Relaxed crystal structures

ClF5 (Cmc21), relaxed in r2SCAN+rVV10:
{"group": "Cmc2_1", "cell": {"a": 6.057, "b": 7.008, "c": 7.548}, "sites": [["Cl", "4a", 0, 0.1793, 0], ["F", "4a", 0, 0.03, 0.1797], ["F", "4a", 0, 0.3491, 0.1424], ["F", "4a", 0, 0.3489, 0.8438], ["F", "8b", 0.2222, 0.3084, 0.5083]]}

PCl2F (Pnma), relaxed in r2SCAN+rVV10:
{"group": "Pnma", "cell": {"a": 7.69, "b": 8.907, "c": 5.615}, "sites": [["P", "4c", 0.0382, 0.25, 0.0445], ["Cl", "8d", 0.1203, 0.0741, 0.2563], ["F", "4c", 0.1948, 0.25, 0.8603]]}

CHCl3 (Pnma), relaxed in r2SCAN+rVV10:
{"group": "Pnma", "cell": {"a": 7.252, "b": 9.292, "c": 5.745}, "sites": [["C", "4c", 0.0858, 0.25, 0.0214], ["H", "4c", 0.4403, 0.25, 0.4339], ["Cl", "4c", 0.1027, 0.25, 0.7138], ["Cl", "8d", 0.1877, 0.0941, 0.1431]]}

Sr4CaCl10 (Immm), relaxed in r2SCAN+rVV10:
{"group": "Immm", "cell": {"a": 4.884, "b": 6.9, "c": 24.323}, "sites": [["Sr", "4i", 0, 0, 0.1987], ["Sr", "4i", 0, 0, 0.4021], ["Ca", "2a", 0, 0, 0], ["Cl", "4h", 0, 0.2605, 0.5], ["Cl", "8l", 0, 0.2462, 0.0966], ["Cl", "8l", 0, 0.2488, 0.3007]]}

Sr4CaCl10 (I4/m), relaxed in r2SCAN+rVV10:
{"group": "I4/m", "cell": {"a": 10.901, "c": 6.896}, "sites": [["Ca", "2a", 0, 0, 0], ["Sr", "8h", 0.3997, 0.2013, 0], ["Cl", "16i", 0.1959, 0.0985, 0.2449], ["Cl", "4d", 0, 0.5, 0.25]]}

Sr4CaCl10 (Immm), relaxed in r2SCAN:
{"group": "Immm", "cell": {"a": 4.914, "b": 6.941, "c": 24.47}, "sites": [["Sr", "4i", 0, 0, 0.1988], ["Sr", "4i", 0, 0, 0.4021], ["Ca", "2a", 0, 0, 0], ["Cl", "4h", 0, 0.2604, 0.5], ["Cl", "8l", 0, 0.2462, 0.0966], ["Cl", "8l", 0, 0.2489, 0.3007]]}

TeCl (C2/m), relaxed in rev-vdW-DF2:
{"group": "C2/m", "cell": {"a": 13.617, "b": 4.075, "c": 11.213, "beta": 130.87}, "sites": [["Te", "4i", 0.1009, 0, 0.3001], ["Te", "4i", 0.2261, 0, 0.6578], ["Cl", "4i", 0.3325, 0, 0.9378], ["Cl", "4i", 0.4651, 0, 0.3183]]}
